Relaxed crystal structures

Sr2CeHfO6 (P21/c), relaxed in r2SCAN:
{"group": "P2_1/n", "cell": {"a": 5.889, "b": 5.995, "c": 8.379, "beta": 89.81}, "sites": [["Hf", "2a", 0, 0, 0], ["Ce", "2d", 0, 0, 0.5], ["Sr", "4e", 0.5106, 0.9588, 0.2497], ["O", "4e", 0.0916, 0.0312, 0.2403], ["O", "4e", 0.7166, 0.1993, 0.0476], ["O", "4e", 0.1967, 0.2837, 0.9497]]}

PbHf(BO3)2 (R-3), relaxed in r2SCAN:
{"group": "R-3", "cell": {"a": 5.064, "c": 16.613}, "sites": [["Pb", "3a", 0, 0, 0], ["Hf", "3b", 0, 0, 0.5], ["B", "6c", 0, 0, 0.2393], ["O", "18f", 0.2347, -0.0624, 0.2403]]}

HfSn(BO3)2 (P-1), relaxed in r2SCAN:
{"group": "P-1", "cell": {"a": 5.076, "b": 8.689, "c": 6.353, "alpha": 118.57, "beta": 90.4, "gamma": 89.23}, "sites": [["Sn", "2i", 0.2733, 0.2536, -0.0244], ["Hf", "2i", 0.7743, 0.2581, 0.5126], ["B", "2i", 0.7222, 0.9917, 0.7091], ["B", "2i", 0.2766, 0.4931, 0.729], ["O", "2i", 0.5454, 0.4812, 0.762], ["O", "2i", 0.1775, 0.621, 0.6864], ["O", "2i", 0.1115, 0.3742, 0.7462], ["O", "2i", -0.0199, 0.9427, 0.6809], ["O", "2i", 0.6543, 0.161, 0.7533], ["O", "2i", 0.5292, 0.8795, 0.6951]]}

TlBiHf2(BO3)4 (R-3), relaxed in r2SCAN:
{"group": "R-3", "cell": {"a": 5.032, "c": 34.929}, "sites": [["Bi", "3a", 0, 0, 0], ["Tl", "3b", 0, 0, 0.5], ["Hf", "6c", 0, 0, 0.2541], ["B", "6c", 0, 0, 0.11], ["B", "6c", 0, 0, 0.3737], ["O", "18f", -0.2357, 0.061, 0.1099], ["O", "18f", 0.2526, -0.0399, 0.373]]}

PbHfSiO5 (P-1), relaxed in r2SCAN:
{"group": "P-1", "cell": {"a": 5.842, "b": 5.617, "c": 7.472, "alpha": 100.85, "beta": 108.8, "gamma": 105.82}, "sites": [["Pb", "2i", 0.83, 0.1746, 0.2761], ["Hf", "1h", 0.5, 0.5, 0.5], ["Hf", "1e", 0.5, 0.5, 0], ["Si", "2i", 0.8261, 0.1867, 0.7872], ["O", "2i", 0.3655, 0.5132, 0.7183], ["O", "2i", 0.1259, 0.2413, 0.9274], ["O", "2i", 0.7136, 0.8971, 0.6301], ["O", "2i", 0.191, 0.5987, 0.3348], ["O", "2i", 0.351, 0.7973, 0.0783]]}

PbHfGeO5 (P-1), relaxed in r2SCAN:
{"group": "P-1", "cell": {"a": 5.946, "b": 5.739, "c": 7.554, "alpha": 101.06, "beta": 107.91, "gamma": 106.21}, "sites": [["Pb", "2i", 0.8224, 0.1781, 0.2723], ["Hf", "1h", 0.5, 0.5, 0.5], ["Hf", "1e", 0.5, 0.5, 0], ["Ge", "2i", 0.8268, 0.1873, 0.78], ["O", "2i", 0.3834, 0.5291, 0.7266], ["O", "2i", 0.1371, 0.2397, 0.9301], ["O", "2i", 0.7141, 0.888, 0.6078], ["O", "2i", 0.1835, 0.5839, 0.3465], ["O", "2i", 0.3612, 0.7966, 0.0775]]}

TlBiHf2(BO3)4 (P-1), relaxed in r2SCAN:
{"group": "P-1", "cell": {"a": 5.045, "b": 6.232, "c": 8.702, "alpha": 74.6, "beta": 89.09, "gamma": 68.23}, "sites": [["Tl", "1a", 0, 0, 0], ["Bi", "1f", 0.5, 0, 0.5], ["Hf", "2i", 0.2584, 0.5175, 0.7489], ["B", "2i", 0.1289, 0.7075, 0.3808], ["B", "2i", 0.3556, 0.2717, 0.1383], ["O", "2i", 0.1469, 0.29, 0.6358], ["O", "2i", 0.1665, 0.2442, 0.2519], ["O", "2i", 0.2167, 0.7527, 0.514], ["O", "2i", 0.2849, 0.3282, 0.9782], ["O", "2i", 0.3168, 0.6599, 0.2694], ["O", "2i", 0.3752, 0.773, 0.8009]]}

BaPbHf2(BO3)4 (R-3), relaxed in r2SCAN:
{"group": "R-3", "cell": {"a": 5.109, "c": 33.619}, "sites": [["Pb", "3a", 0, 0, 0], ["Ba", "3b", 0, 0, 0.5], ["Hf", "6c", 0, 0, 0.2519], ["B", "6c", 0, 0, 0.1172], ["B", "6c", 0, 0, 0.379], ["O", "18f", -0.2137, 0.0872, 0.1183], ["O", "18f", 0.2306, -0.0652, 0.3786]]}

BaPbHf2(BO3)4 (R-3c), relaxed in r2SCAN:
{"group": "R-3c", "cell": {"a": 5.105, "c": 67.328}, "sites": [["Pb", "6b", 0, 0, 0], ["Ba", "6a", 0, 0, 0.25], ["Hf", "12c", 0, 0, 0.126], ["B", "12c", 0, 0, 0.0586], ["B", "12c", 0, 0, 0.1895], ["O", "36f", 0.2156, -0.0851, 0.0591], ["O", "36f", 0.4356, 0.3982, 0.0227]]}

BaPbHf2(BO3)4 (P-1), relaxed in r2SCAN:
{"group": "P-1", "cell": {"a": 5.107, "b": 8.847, "c": 6.338, "alpha": 76.54, "beta": 113.71, "gamma": 90}, "sites": [["Pb", "1a", 0, 0, 0], ["Ba", "1e", 0.5, 0.5, 0], ["Hf", "2i", 0.7505, 0.7526, 0.4964], ["B", "2i", 0.3582, 0.8827, 0.7146], ["B", "2i", 0.8563, 0.3793, 0.7142], ["O", "2i", 0.6231, 0.8466, 0.7186], ["O", "2i", 0.2845, 0.0286, 0.7268], ["O", "2i", 0.1724, 0.7706, 0.7092], ["O", "2i", 0.1173, 0.3385, 0.7192], ["O", "2i", 0.7867, 0.5302, 0.7107], ["O", "2i", 0.6723, 0.2674, 0.7272]]}

BaPbHf2(BO3)4 (R32), relaxed in r2SCAN:
{"group": "R32", "cell": {"a": 5.098, "c": 33.826}, "sites": [["Pb", "3a", 0, 0, 0], ["Ba", "3b", 0, 0, 0.5], ["Hf", "6c", 0, 0, 0.2517], ["B", "6c", 0, 0, 0.1172], ["B", "6c", 0, 0, 0.3794], ["O", "18f", -0.2164, 0.0843, 0.1183], ["O", "18f", 0.2321, -0.0638, 0.379]]}
